Relaxed crystal structures

CoCu21Ge3 (Cmcm), relaxed in r2SCAN:
{"group": "Cmcm", "cell": {"a": 12.834, "b": 22.13, "c": 4.164}, "sites": [["Co", "4c", 0, 0.3332, 0.25], ["Ge", "4c", 0, 0.7319, 0.25], ["Cu", "4c", 0, 0.1312, 0.25], ["Cu", "4c", 0, 0.5331, 0.25], ["Cu", "4c", 0, 0.9354, 0.25], ["Ge", "8g", 0.2, 0.1327, 0.25], ["Cu", "8g", 0.2006, 0.3344, 0.25], ["Cu", "8g", 0.1983, 0.5322, 0.25], ["Cu", "8g", 0.2008, 0.7332, 0.25], ["Cu", "8g", 0.2008, 0.9351, 0.25], ["Cu", "8g", 0.4005, 0.1318, 0.25], ["Cu", "8g", 0.4013, 0.3346, 0.25], ["Cu", "8g", 0.3999, 0.5327, 0.25], ["Cu", "8g", 0.3994, 0.7335, 0.25], ["Cu", "8g", 0.4023, 0.9336, 0.25]]}

NiCu17Ge2 (Pmm2), relaxed in r2SCAN:
{"group": "Pmm2", "cell": {"a": 12.809, "b": 4.166, "c": 8.788}, "sites": [["Ni", "2e", 0.0982, 0, 0.0867], ["Cu", "2e", 0.2962, 0, 0.087], ["Ge", "1c", 0.5, 0, 0.09], ["Ge", "1a", 0, 0, 0.3223], ["Cu", "2e", 0.2003, 0, 0.334], ["Cu", "2e", 0.3984, 0, 0.3377], ["Cu", "2e", 0.0987, 0, 0.5833], ["Cu", "2e", 0.2986, 0, 0.5818], ["Cu", "1c", 0.5, 0, 0.5833], ["Cu", "1a", 0, 0, 0.8372], ["Cu", "2e", 0.1964, 0, 0.8335], ["Cu", "2e", 0.4, 0, 0.8306], ["Cu", "1b", 0, 0.5, 0.1597], ["Cu", "2f", 0.1988, 0.5, 0.166], ["Cu", "2f", 0.3992, 0.5, 0.168], ["Cu", "2f", 0.1, 0.5, 0.4159], ["Cu", "2f", 0.2992, 0.5, 0.4154], ["Cu", "1d", 0.5, 0.5, 0.4187], ["Cu", "1b", 0, 0.5, 0.668], ["Cu", "2f", 0.1979, 0.5, 0.6617], ["Cu", "2f", 0.4001, 0.5, 0.6631], ["Cu", "2f", 0.0979, 0.5, 0.9167], ["Ge", "2f", 0.2944, 0.5, 0.9115], ["Cu", "1d", 0.5, 0.5, 0.9128]]}

TcCu49Ge6 (Pmm2), relaxed in r2SCAN:
{"group": "Pmm2", "cell": {"a": 17.981, "b": 4.164, "c": 8.887}, "sites": [["Tc", "1a", 0, 0, 0.0795], ["Ge", "2e", 0.1424, 0, 0.0931], ["Cu", "2e", 0.2877, 0, 0.0864], ["Cu", "2e", 0.4289, 0, 0.0833], ["Cu", "2e", 0.0717, 0, 0.3448], ["Cu", "2e", 0.2161, 0, 0.3368], ["Cu", "2e", 0.3569, 0, 0.3361], ["Cu", "1c", 0.5, 0, 0.3359], ["Cu", "1a", 0, 0, 0.5812], ["Cu", "2e", 0.1455, 0, 0.5833], ["Cu", "2e", 0.287, 0, 0.5816], ["Cu", "2e", 0.4291, 0, 0.5821], ["Cu", "2e", 0.0751, 0, 0.8219], ["Cu", "2e", 0.2162, 0, 0.8316], ["Cu", "2e", 0.3593, 0, 0.831], ["Cu", "1c", 0.5, 0, 0.8287], ["Cu", "2f", 0.0747, 0.5, 0.1803], ["Cu", "2f", 0.217, 0.5, 0.1684], ["Cu", "2f", 0.3578, 0.5, 0.1701], ["Ge", "1d", 0.5, 0.5, 0.1669], ["Cu", "1b", 0, 0.5, 0.4186], ["Cu", "2f", 0.1458, 0.5, 0.4223], ["Cu", "2f", 0.2864, 0.5, 0.4181], ["Cu", "2f", 0.4285, 0.5, 0.4179], ["Cu", "2f", 0.0726, 0.5, 0.661], ["Cu", "2f", 0.2156, 0.5, 0.6672], ["Cu", "2f", 0.359, 0.5, 0.6621], ["Cu", "1d", 0.5, 0.5, 0.6635], ["Ge", "1b", 0, 0.5, 0.9106], ["Cu", "2f", 0.1434, 0.5, 0.9137], ["Ge", "2f", 0.2906, 0.5, 0.9137], ["Cu", "2f", 0.4304, 0.5, 0.9127]]}

TcCu48Ge7 (Pmm2), relaxed in r2SCAN:
{"group": "Pmm2", "cell": {"a": 18.087, "b": 4.151, "c": 8.926}, "sites": [["Tc", "1a", 0, 0, 0.1062], ["Ge", "2e", 0.1479, 0, 0.074], ["Cu", "2e", 0.2916, 0, 0.0858], ["Cu", "2e", 0.4313, 0, 0.0821], ["Ge", "2e", 0.0774, 0, 0.3532], ["Cu", "2e", 0.2198, 0, 0.3344], ["Cu", "2e", 0.3606, 0, 0.3327], ["Cu", "1c", 0.5, 0, 0.3306], ["Cu", "1a", 0, 0, 0.589], ["Cu", "2e", 0.1472, 0, 0.5915], ["Cu", "2e", 0.2895, 0, 0.5791], ["Cu", "2e", 0.4303, 0, 0.5799], ["Cu", "2e", 0.0726, 0, 0.8305], ["Cu", "2e", 0.2192, 0, 0.828], ["Cu", "2e", 0.3611, 0, 0.8292], ["Cu", "1c", 0.5, 0, 0.8293], ["Cu", "2f", 0.0848, 0.5, 0.1818], ["Cu", "2f", 0.2223, 0.5, 0.1684], ["Cu", "2f", 0.3615, 0.5, 0.1694], ["Cu", "1d", 0.5, 0.5, 0.1679], ["Cu", "1b", 0, 0.5, 0.4174], ["Cu", "2f", 0.1508, 0.5, 0.4293], ["Cu", "2f", 0.2906, 0.5, 0.4173], ["Cu", "2f", 0.4305, 0.5, 0.4165], ["Cu", "2f", 0.0723, 0.5, 0.6698], ["Cu", "2f", 0.2198, 0.5, 0.6672], ["Cu", "2f", 0.3615, 0.5, 0.6626], ["Cu", "1d", 0.5, 0.5, 0.6654], ["Ge", "1b", 0, 0.5, 0.9318], ["Cu", "2f", 0.1468, 0.5, 0.9101], ["Ge", "2f", 0.2934, 0.5, 0.9135], ["Cu", "2f", 0.432, 0.5, 0.9164]]}

TcCu49Ge6 (Pm), relaxed in r2SCAN:
{"group": "Pm", "cell": {"a": 18.029, "b": 4.155, "c": 8.888, "beta": 90.39}, "sites": [["Tc", "1a", 0.0032, 0, 0.0945], ["Ge", "1a", 0.1484, 0, 0.0746], ["Ge", "1a", 0.8577, 0, 0.0946], ["Cu", "1a", 0.2915, 0, 0.0838], ["Cu", "1a", 0.7113, 0, 0.0883], ["Cu", "1a", 0.432, 0, 0.0815], ["Cu", "1a", 0.5704, 0, 0.0832], ["Ge", "1a", 0.0681, 0, 0.3511], ["Cu", "1a", 0.9225, 0, 0.3503], ["Cu", "1a", 0.2177, 0, 0.3321], ["Cu", "1a", 0.7815, 0, 0.3391], ["Cu", "1a", 0.3604, 0, 0.3315], ["Cu", "1a", 0.6404, 0, 0.3345], ["Cu", "1a", 0.5005, 0, 0.3312], ["Cu", "1a", -0.0029, 0, 0.5888], ["Cu", "1a", 0.1456, 0, 0.5848], ["Cu", "1a", 0.8531, 0, 0.5903], ["Cu", "1a", 0.289, 0, 0.5765], ["Cu", "1a", 0.7119, 0, 0.5822], ["Cu", "1a", 0.4306, 0, 0.5794], ["Cu", "1a", 0.5706, 0, 0.581], ["Cu", "1a", 0.0738, 0, 0.8261], ["Cu", "1a", 0.9255, 0, 0.8317], ["Cu", "1a", 0.219, 0, 0.8245], ["Cu", "1a", 0.7833, 0, 0.835], ["Cu", "1a", 0.3615, 0, 0.8279], ["Cu", "1a", 0.6406, 0, 0.831], ["Cu", "1a", 0.5011, 0, 0.8297], ["Cu", "1b", 0.0841, 0.5, 0.1786], ["Cu", "1b", 0.9221, 0.5, 0.1821], ["Cu", "1b", 0.2223, 0.5, 0.1655], ["Cu", "1b", 0.7815, 0.5, 0.1709], ["Cu", "1b", 0.3623, 0.5, 0.1672], ["Cu", "1b", 0.6407, 0.5, 0.1707], ["Cu", "1b", 0.5015, 0.5, 0.167], ["Cu", "1b", -0.0023, 0.5, 0.4195], ["Cu", "1b", 0.149, 0.5, 0.4241], ["Cu", "1b", 0.8519, 0.5, 0.4276], ["Cu", "1b", 0.2897, 0.5, 0.4143], ["Cu", "1b", 0.7115, 0.5, 0.4188], ["Cu", "1b", 0.4307, 0.5, 0.4153], ["Cu", "1b", 0.5706, 0.5, 0.4168], ["Cu", "1b", 0.0722, 0.5, 0.6656], ["Cu", "1b", 0.9266, 0.5, 0.6676], ["Cu", "1b", 0.2191, 0.5, 0.6633], ["Cu", "1b", 0.7823, 0.5, 0.6706], ["Cu", "1b", 0.3615, 0.5, 0.6606], ["Cu", "1b", 0.6403, 0.5, 0.6635], ["Cu", "1b", 0.5009, 0.5, 0.6646], ["Ge", "1b", 0.0015, 0.5, 0.9224], ["Cu", "1b", 0.1473, 0.5, 0.9073], ["Cu", "1b", 0.8555, 0.5, 0.9162], ["Ge", "1b", 0.2937, 0.5, 0.9112], ["Ge", "1b", 0.7083, 0.5, 0.9165], ["Cu", "1b", 0.4329, 0.5, 0.9149], ["Cu", "1b", 0.5695, 0.5, 0.9164]]}

CoCu49Ge6 (Pmm2), relaxed in r2SCAN:
{"group": "Pmm2", "cell": {"a": 17.89, "b": 4.16, "c": 8.866}, "sites": [["Co", "1a", 0, 0, 0.0794], ["Ge", "2e", 0.1386, 0, 0.0914], ["Cu", "2e", 0.2858, 0, 0.0868], ["Cu", "2e", 0.4285, 0, 0.0836], ["Cu", "2e", 0.0699, 0, 0.3393], ["Cu", "2e", 0.2143, 0, 0.3374], ["Cu", "2e", 0.356, 0, 0.3354], ["Cu", "1c", 0.5, 0, 0.3365], ["Cu", "1a", 0, 0, 0.5828], ["Cu", "2e", 0.1431, 0, 0.584], ["Cu", "2e", 0.286, 0, 0.5814], ["Cu", "2e", 0.4286, 0, 0.582], ["Cu", "2e", 0.0723, 0, 0.8298], ["Cu", "2e", 0.2144, 0, 0.8309], ["Cu", "2e", 0.3582, 0, 0.8314], ["Cu", "1c", 0.5, 0, 0.8286], ["Cu", "2f", 0.0704, 0.5, 0.1769], ["Cu", "2f", 0.2138, 0.5, 0.1706], ["Cu", "2f", 0.3563, 0.5, 0.1693], ["Ge", "1d", 0.5, 0.5, 0.1669], ["Cu", "1b", 0, 0.5, 0.4231], ["Cu", "2f", 0.1432, 0.5, 0.4228], ["Cu", "2f", 0.2853, 0.5, 0.4176], ["Cu", "2f", 0.428, 0.5, 0.4173], ["Cu", "2f", 0.072, 0.5, 0.6671], ["Cu", "2f", 0.2148, 0.5, 0.6657], ["Cu", "2f", 0.3585, 0.5, 0.6621], ["Cu", "1d", 0.5, 0.5, 0.6631], ["Ge", "1b", 0, 0.5, 0.9213], ["Cu", "2f", 0.1441, 0.5, 0.9153], ["Ge", "2f", 0.2894, 0.5, 0.914], ["Cu", "2f", 0.4301, 0.5, 0.9127]]}

NiCu35Ge4 (Pmm2), relaxed in PBEsol:
{"group": "Pmm2", "cell": {"a": 12.775, "b": 3.591, "c": 10.164}, "sites": [["Ni", "1a", 0, 0, 0.0496], ["Cu", "2e", 0.1985, 0, 0.0678], ["Ge", "2e", 0.3917, 0, 0.0655], ["Cu", "2f", 0.0986, 0.5, 0.1884], ["Cu", "2f", 0.2976, 0.5, 0.196], ["Cu", "1d", 0.5, 0.5, 0.1945], ["Cu", "1a", 0, 0, 0.307], ["Cu", "2e", 0.1969, 0, 0.3159], ["Cu", "2e", 0.3986, 0, 0.3188], ["Cu", "2f", 0.0992, 0.5, 0.4354], ["Cu", "2f", 0.2993, 0.5, 0.4401], ["Cu", "1d", 0.5, 0.5, 0.4405], ["Cu", "1a", 0, 0, 0.5569], ["Cu", "2e", 0.2005, 0, 0.5604], ["Cu", "2e", 0.4007, 0, 0.5637], ["Cu", "2f", 0.1014, 0.5, 0.6808], ["Cu", "2f", 0.3021, 0.5, 0.6847], ["Cu", "1d", 0.5, 0.5, 0.6889], ["Cu", "1a", 0, 0, 0.8004], ["Cu", "2e", 0.2004, 0, 0.8055], ["Cu", "2e", 0.3995, 0, 0.8105], ["Ge", "2f", 0.1052, 0.5, 0.9385], ["Cu", "2f", 0.3, 0.5, 0.9333], ["Cu", "1d", 0.5, 0.5, 0.9375]]}

NiCu44Ge5 (Pmm2), relaxed in PBEsol:
{"group": "Pmm2", "cell": {"a": 12.762, "b": 3.608, "c": 12.722}, "sites": [["Ni", "1a", 0, 0, 0.0485], ["Cu", "2e", 0.1938, 0, 0.0514], ["Ge", "2e", 0.3948, 0, 0.0622], ["Cu", "2f", 0.0967, 0.5, 0.1493], ["Cu", "2f", 0.2944, 0.5, 0.1572], ["Cu", "1d", 0.5, 0.5, 0.1604], ["Cu", "1a", 0, 0, 0.2466], ["Cu", "2e", 0.1975, 0, 0.2511], ["Cu", "2e", 0.3981, 0, 0.2594], ["Cu", "2f", 0.1017, 0.5, 0.3478], ["Cu", "2f", 0.2998, 0.5, 0.3537], ["Cu", "1d", 0.5, 0.5, 0.3562], ["Ge", "1a", 0, 0, 0.448], ["Cu", "2e", 0.2023, 0, 0.4499], ["Cu", "2e", 0.4011, 0, 0.4544], ["Cu", "2f", 0.1024, 0.5, 0.5499], ["Cu", "2f", 0.3011, 0.5, 0.5497], ["Cu", "1d", 0.5, 0.5, 0.5536], ["Cu", "1a", 0, 0, 0.6491], ["Cu", "2e", 0.2011, 0, 0.6481], ["Cu", "2e", 0.4004, 0, 0.6508], ["Cu", "2f", 0.0977, 0.5, 0.7464], ["Cu", "2f", 0.2994, 0.5, 0.7445], ["Cu", "1d", 0.5, 0.5, 0.7501], ["Cu", "1a", 0, 0, 0.8498], ["Cu", "2e", 0.1936, 0, 0.8434], ["Cu", "2e", 0.4003, 0, 0.8488], ["Cu", "2f", 0.0958, 0.5, 0.95], ["Ge", "2f", 0.2892, 0.5, 0.9384], ["Cu", "1d", 0.5, 0.5, 0.9526]]}

NiCu26Ge3 (Pm), relaxed in PBEsol:
{"group": "Pm", "cell": {"a": 7.625, "b": 3.622, "c": 12.671, "beta": 89.4}, "sites": [["Cu", "1a", 0.17, 0, 0.05], ["Ge", "1a", 0.5209, 0, 0.0587], ["Cu", "1a", 0.8452, 0, 0.0499], ["Ni", "1b", 0.0072, 0.5, 0.1495], ["Cu", "1b", 0.3369, 0.5, 0.15], ["Cu", "1b", 0.6831, 0.5, 0.1541], ["Cu", "1a", 0.1699, 0, 0.2478], ["Cu", "1a", 0.5056, 0, 0.2535], ["Cu", "1a", 0.8439, 0, 0.2492], ["Cu", "1b", 0.0049, 0.5, 0.3457], ["Cu", "1b", 0.3393, 0.5, 0.3474], ["Cu", "1b", 0.6703, 0.5, 0.3494], ["Cu", "1a", 0.1737, 0, 0.4449], ["Cu", "1a", 0.5037, 0, 0.4496], ["Cu", "1a", 0.8327, 0, 0.4462], ["Ge", "1b", 0.0026, 0.5, 0.5458], ["Cu", "1b", 0.3381, 0.5, 0.5465], ["Cu", "1b", 0.6671, 0.5, 0.5491], ["Cu", "1a", 0.1715, 0, 0.6472], ["Cu", "1a", 0.5019, 0, 0.6477], ["Cu", "1a", 0.8315, 0, 0.649], ["Cu", "1b", -0.0021, 0.5, 0.7465], ["Cu", "1b", 0.3367, 0.5, 0.7445], ["Cu", "1b", 0.6669, 0.5, 0.7484], ["Cu", "1a", 0.1594, 0, 0.8429], ["Cu", "1a", 0.5024, 0, 0.8477], ["Cu", "1a", 0.8333, 0, 0.8471], ["Cu", "1b", 0.9957, 0.5, 0.9491], ["Ge", "1b", 0.3188, 0.5, 0.9401], ["Cu", "1b", 0.6695, 0.5, 0.9483]]}

NiCu31Ge4 (Pm), relaxed in r2SCAN:
{"group": "Pm", "cell": {"a": 7.615, "b": 3.675, "c": 15.219, "beta": 89.6}, "sites": [["Cu", "1a", 0.17, 0, 0.042], ["Ge", "1a", 0.5279, 0, 0.0489], ["Ni", "1a", 0.8397, 0, 0.0414], ["Cu", "1b", 0.0069, 0.5, 0.1242], ["Cu", "1b", 0.3406, 0.5, 0.1247], ["Cu", "1b", 0.6848, 0.5, 0.1292], ["Cu", "1a", 0.1718, 0, 0.2069], ["Cu", "1a", 0.5099, 0, 0.2107], ["Cu", "1a", 0.8425, 0, 0.2083], ["Cu", "1b", 0.0031, 0.5, 0.2896], ["Cu", "1b", 0.343, 0.5, 0.2893], ["Cu", "1b", 0.6731, 0.5, 0.2932], ["Ge", "1a", 0.1724, 0, 0.3734], ["Cu", "1a", 0.5073, 0, 0.3757], ["Cu", "1a", 0.8368, 0, 0.3747], ["Cu", "1b", 0.0033, 0.5, 0.4584], ["Cu", "1b", 0.3386, 0.5, 0.4581], ["Cu", "1b", 0.6715, 0.5, 0.4575], ["Cu", "1a", 0.1707, 0, 0.5419], ["Cu", "1a", 0.5032, 0, 0.5409], ["Cu", "1a", 0.8388, 0, 0.541], ["Cu", "1b", 0.0056, 0.5, 0.6245], ["Cu", "1b", 0.3349, 0.5, 0.6234], ["Ge", "1b", 0.6702, 0.5, 0.6256], ["Cu", "1a", 0.169, 0, 0.7065], ["Cu", "1a", 0.4989, 0, 0.7093], ["Cu", "1a", 0.8396, 0, 0.71], ["Cu", "1b", 1.0005, 0.5, 0.7909], ["Cu", "1b", 0.3327, 0.5, 0.7886], ["Cu", "1b", 0.6696, 0.5, 0.7916], ["Cu", "1a", 0.1603, 0, 0.8712], ["Cu", "1a", 0.5039, 0, 0.8743], ["Cu", "1a", 0.8352, 0, 0.875], ["Cu", "1b", 0.997, 0.5, 0.9594], ["Ge", "1b", 0.3231, 0.5, 0.9511], ["Cu", "1b", 0.6724, 0.5, 0.9576]]}

NiCu47Ge6 (Pm), relaxed in PBEsol:
{"group": "Pm", "cell": {"a": 7.621, "b": 3.621, "c": 22.965, "beta": 90.3}, "sites": [["Cu", "1a", 0.167, 0, 0.028], ["Ge", "1a", 0.5057, 0, 0.0365], ["Ni", "1a", 0.8237, 0, 0.0243], ["Cu", "1b", 0.0057, 0.5, 0.0815], ["Cu", "1b", 0.3352, 0.5, 0.0869], ["Cu", "1b", 0.6759, 0.5, 0.0868], ["Cu", "1a", 0.1738, 0, 0.1404], ["Cu", "1a", 0.5053, 0, 0.1447], ["Ge", "1a", 0.8463, 0, 0.1383], ["Cu", "1b", 0.0136, 0.5, 0.196], ["Cu", "1b", 0.342, 0.5, 0.1968], ["Cu", "1b", 0.6743, 0.5, 0.1975], ["Cu", "1a", 0.1799, 0, 0.2512], ["Cu", "1a", 0.5103, 0, 0.2529], ["Cu", "1a", 0.8457, 0, 0.2506], ["Cu", "1b", 0.0106, 0.5, 0.3049], ["Cu", "1b", 0.3459, 0.5, 0.3057], ["Cu", "1b", 0.6821, 0.5, 0.3057], ["Cu", "1a", 0.1765, 0, 0.3597], ["Cu", "1a", 0.5173, 0, 0.3607], ["Cu", "1a", 0.8472, 0, 0.3607], ["Cu", "1b", 1.0125, 0.5, 0.4154], ["Ge", "1b", 0.3478, 0.5, 0.4161], ["Cu", "1b", 0.6834, 0.5, 0.4158], ["Cu", "1a", 0.1782, 0, 0.4717], ["Cu", "1a", 0.5189, 0, 0.4722], ["Cu", "1a", 0.8486, 0, 0.4703], ["Cu", "1b", 0.0139, 0.5, 0.5258], ["Cu", "1b", 0.3493, 0.5, 0.5266], ["Cu", "1b", 0.6848, 0.5, 0.5261], ["Cu", "1a", 0.1854, 0, 0.5802], ["Cu", "1a", 0.515, 0, 0.5804], ["Cu", "1a", 0.8503, 0, 0.5798], ["Cu", "1b", 0.0215, 0.5, 0.6343], ["Cu", "1b", 0.3512, 0.5, 0.636], ["Cu", "1b", 0.6807, 0.5, 0.6345], ["Cu", "1a", 0.1876, 0, 0.6905], ["Cu", "1a", 0.5167, 0, 0.6908], ["Ge", "1a", 0.8518, 0, 0.6904], ["Cu", "1b", 0.0234, 0.5, 0.7461], ["Cu", "1b", 0.3534, 0.5, 0.7454], ["Cu", "1b", 0.683, 0.5, 0.7464], ["Cu", "1a", 0.1895, 0, 0.8005], ["Cu", "1a", 0.5191, 0, 0.8013], ["Cu", "1a", 0.8549, 0, 0.801], ["Cu", "1b", 0.0222, 0.5, 0.8547], ["Cu", "1b", 0.3545, 0.5, 0.8544], ["Cu", "1b", 0.6897, 0.5, 0.8544], ["Cu", "1a", 0.1848, 0, 0.9096], ["Cu", "1a", 0.524, 0, 0.9111], ["Cu", "1a", 0.8624, 0, 0.9098], ["Cu", "1b", 0.0241, 0.5, 0.9701], ["Ge", "1b", 0.3402, 0.5, 0.9654], ["Ge", "1b", 0.7117, 0.5, 0.9646]]}

Ni2Cu49Ge6 (Cm), relaxed in PBEsol:
{"group": "Im", "cell": {"a": 7.613, "b": 3.622, "c": 48.321, "beta": 90.38}, "sites": [["Cu", "2a", 0.167, 0, 0.0133], ["Ge", "2a", 0.517, 0, 0.0167], ["Ni", "2a", 0.8338, 0, 0.011], ["Ni", "2a", 0.008, 0.5, 0.0391], ["Cu", "2a", 0.3408, 0.5, 0.0392], ["Cu", "2a", 0.684, 0.5, 0.0403], ["Cu", "2a", 0.1795, 0, 0.0646], ["Cu", "2a", 0.5125, 0, 0.0675], ["Cu", "2a", 0.8459, 0, 0.0642], ["Ge", "2a", 0.0131, 0.5, 0.0901], ["Cu", "2a", 0.3473, 0.5, 0.0919], ["Cu", "2a", 0.6792, 0.5, 0.0923], ["Cu", "2a", 0.1839, 0, 0.1179], ["Cu", "2a", 0.514, 0, 0.1185], ["Cu", "2a", 0.8446, 0, 0.1179], ["Cu", "2a", 0.015, 0.5, 0.1435], ["Cu", "2a", 0.3498, 0.5, 0.1442], ["Cu", "2a", 0.6806, 0.5, 0.1444], ["Cu", "2a", 0.1806, 0, 0.1695], ["Cu", "2a", 0.5162, 0, 0.1701], ["Cu", "2a", 0.8519, 0, 0.1696], ["Cu", "2a", 0.0174, 0.5, 0.1958], ["Cu", "2a", 0.3467, 0.5, 0.1956], ["Cu", "2a", 0.6881, 0.5, 0.1958], ["Cu", "2a", 0.183, 0, 0.222], ["Ge", "2a", 0.5185, 0, 0.2224], ["Cu", "2a", 0.8542, 0, 0.2221], ["Cu", "2a", 0.0197, 0.5, 0.248], ["Cu", "2a", 0.3493, 0.5, 0.2488], ["Cu", "2a", 0.6903, 0.5, 0.2489], ["Cu", "2a", 0.1855, 0, 0.2745], ["Cu", "2a", 0.5208, 0, 0.2748], ["Cu", "2a", 0.8563, 0, 0.2746], ["Cu", "2a", 0.022, 0.5, 0.3001], ["Cu", "2a", 0.3572, 0.5, 0.3004], ["Cu", "2a", 0.687, 0.5, 0.3004], ["Cu", "2a", 0.1933, 0, 0.3261], ["Cu", "2a", 0.5234, 0, 0.3268], ["Cu", "2a", 0.8531, 0, 0.3262], ["Ge", "2a", 0.0246, 0.5, 0.3528], ["Cu", "2a", 0.3601, 0.5, 0.3528], ["Cu", "2a", 0.6895, 0.5, 0.3528], ["Cu", "2a", 0.1959, 0, 0.3793], ["Cu", "2a", 0.5262, 0, 0.3788], ["Cu", "2a", 0.8567, 0, 0.3794], ["Cu", "2a", 0.0277, 0.5, 0.4057], ["Cu", "2a", 0.3632, 0.5, 0.4051], ["Cu", "2a", 0.6919, 0.5, 0.4051], ["Cu", "2a", 0.1963, 0, 0.4307], ["Cu", "2a", 0.5293, 0, 0.4308], ["Cu", "2a", 0.8613, 0, 0.4308], ["Cu", "2a", 0.0312, 0.5, 0.458], ["Cu", "2a", 0.37, 0.5, 0.4567], ["Cu", "2a", 0.6923, 0.5, 0.4571], ["Cu", "2a", 0.5306, 0, 0.4858], ["Ge", "2a", 0.846, 0, 0.4835], ["Ge", "2a", 0.2194, 0, 0.4829]]}

Ni2Cu49Ge6 (Cm), relaxed in r2SCAN:
{"group": "Im", "cell": {"a": 7.643, "b": 3.632, "c": 48.564, "beta": 89.98}, "sites": [["Cu", "2a", 0.167, 0, 0.0133], ["Ge", "2a", 0.5103, 0, 0.0154], ["Ni", "2a", 0.8281, 0, 0.0095], ["Ni", "2a", 0.0072, 0.5, 0.039], ["Cu", "2a", 0.3411, 0.5, 0.0397], ["Cu", "2a", 0.6821, 0.5, 0.0392], ["Cu", "2a", 0.1895, 0, 0.0656], ["Cu", "2a", 0.5215, 0, 0.0668], ["Ge", "2a", 0.8662, 0, 0.0624], ["Cu", "2a", 0.0316, 0.5, 0.0918], ["Cu", "2a", 0.3603, 0.5, 0.0917], ["Cu", "2a", 0.6937, 0.5, 0.0915], ["Cu", "2a", 0.1982, 0, 0.1177], ["Cu", "2a", 0.5278, 0, 0.118], ["Cu", "2a", 0.8623, 0, 0.1169], ["Cu", "2a", 0.0291, 0.5, 0.1431], ["Cu", "2a", 0.3627, 0.5, 0.1435], ["Cu", "2a", 0.697, 0.5, 0.1431], ["Cu", "2a", 0.194, 0, 0.1691], ["Cu", "2a", 0.5305, 0, 0.1692], ["Cu", "2a", 0.8653, 0, 0.1689], ["Cu", "2a", 0.0299, 0.5, 0.1953], ["Cu", "2a", 0.36, 0.5, 0.1948], ["Cu", "2a", 0.7005, 0.5, 0.1948], ["Cu", "2a", 0.1947, 0, 0.2214], ["Ge", "2a", 0.5304, 0, 0.2216], ["Cu", "2a", 0.8659, 0, 0.2213], ["Cu", "2a", 0.0301, 0.5, 0.2473], ["Cu", "2a", 0.3599, 0.5, 0.248], ["Cu", "2a", 0.7008, 0.5, 0.248], ["Cu", "2a", 0.1948, 0, 0.2738], ["Cu", "2a", 0.5301, 0, 0.274], ["Cu", "2a", 0.8654, 0, 0.2739], ["Cu", "2a", 0.03, 0.5, 0.2993], ["Cu", "2a", 0.3654, 0.5, 0.2995], ["Cu", "2a", 0.6949, 0.5, 0.2995], ["Cu", "2a", 0.2003, 0, 0.3252], ["Cu", "2a", 0.5302, 0, 0.3259], ["Cu", "2a", 0.8599, 0, 0.3254], ["Ge", "2a", 0.0301, 0.5, 0.352], ["Cu", "2a", 0.3658, 0.5, 0.3519], ["Cu", "2a", 0.6953, 0.5, 0.352], ["Cu", "2a", 0.2002, 0, 0.3783], ["Cu", "2a", 0.5308, 0, 0.3778], ["Cu", "2a", 0.8611, 0, 0.3787], ["Cu", "2a", 0.0309, 0.5, 0.4048], ["Cu", "2a", 0.3668, 0.5, 0.404], ["Cu", "2a", 0.695, 0.5, 0.4043], ["Cu", "2a", 0.1984, 0, 0.4295], ["Cu", "2a", 0.5316, 0, 0.4299], ["Cu", "2a", 0.8634, 0, 0.43], ["Cu", "2a", 0.0325, 0.5, 0.4571], ["Cu", "2a", 0.3719, 0.5, 0.4555], ["Cu", "2a", 0.6933, 0.5, 0.4562], ["Cu", "2a", 0.5325, 0, 0.4854], ["Ge", "2a", 0.8463, 0, 0.4829], ["Ge", "2a", 0.2223, 0, 0.4815]]}

Ni2Cu49Ge6 (C2/m), relaxed in r2SCAN:
{"group": "I2/m", "cell": {"a": 7.62, "b": 3.64, "c": 48.299, "beta": 90.63}, "sites": [["Cu", "2a", 0, 0, 0], ["Cu", "4i", 0.3308, 0, 0.0007], ["Cu", "4i", 0.165, 0.5, 0.0263], ["Cu", "4i", 0.5056, 0.5, 0.0257], ["Cu", "4i", 0.8347, 0.5, 0.0259], ["Cu", "4i", 0.0003, 0, 0.0522], ["Ge", "4i", 0.3362, 0, 0.0537], ["Cu", "4i", 0.6691, 0, 0.0516], ["Cu", "4i", 0.1567, 0.5, 0.08], ["Ni", "4i", 0.4929, 0.5, 0.0786], ["Cu", "4i", 0.8297, 0.5, 0.0779], ["Cu", "4i", -0.0128, 0, 0.1056], ["Cu", "4i", 0.3191, 0, 0.1061], ["Ge", "4i", 0.6526, 0, 0.1041], ["Cu", "4i", 0.1556, 0.5, 0.1318], ["Cu", "4i", 0.4857, 0.5, 0.1317], ["Cu", "4i", 0.8249, 0.5, 0.1318], ["Cu", "4i", -0.0056, 0, 0.1578], ["Cu", "4i", 0.3254, 0, 0.1581], ["Cu", "4i", 0.6568, 0, 0.1575], ["Cu", "4i", 0.1646, 0.5, 0.1839], ["Cu", "4i", 0.4949, 0.5, 0.1838], ["Cu", "4i", 0.8242, 0.5, 0.1835], ["Ge", "4i", -0.0039, 0, 0.2105], ["Cu", "4i", 0.3328, 0, 0.2105], ["Cu", "4i", 0.6616, 0, 0.2103], ["Cu", "4i", 0.167, 0.5, 0.237], ["Cu", "4i", 0.4989, 0.5, 0.2362], ["Cu", "4i", 0.8314, 0.5, 0.237]]}

Ni2Cu49Ge6 (R-3), relaxed in r2SCAN:
{"group": "R-3", "cell": {"a": 11.093, "c": 18.84}, "sites": [["Cu", "3a", 0, 0, 0], ["Cu", "18f", 0.1562, 0.2612, 0.0004], ["Cu", "18f", 0.0521, 0.4195, 0.0003], ["Cu", "18f", 0.3134, 0.5258, 0.0016], ["Ni", "6c", 0, 0, 0.2238], ["Ge", "18f", 0.1526, 0.2556, 0.222], ["Cu", "18f", 0.8416, 0.7347, 0.2231], ["Cu", "18f", 0.0515, 0.422, 0.2229], ["Cu", "18f", 0.9478, 0.5788, 0.2231], ["Cu", "18f", 0.3135, 0.5257, 0.2223], ["Cu", "18f", 0.6864, 0.4736, 0.2237]]}
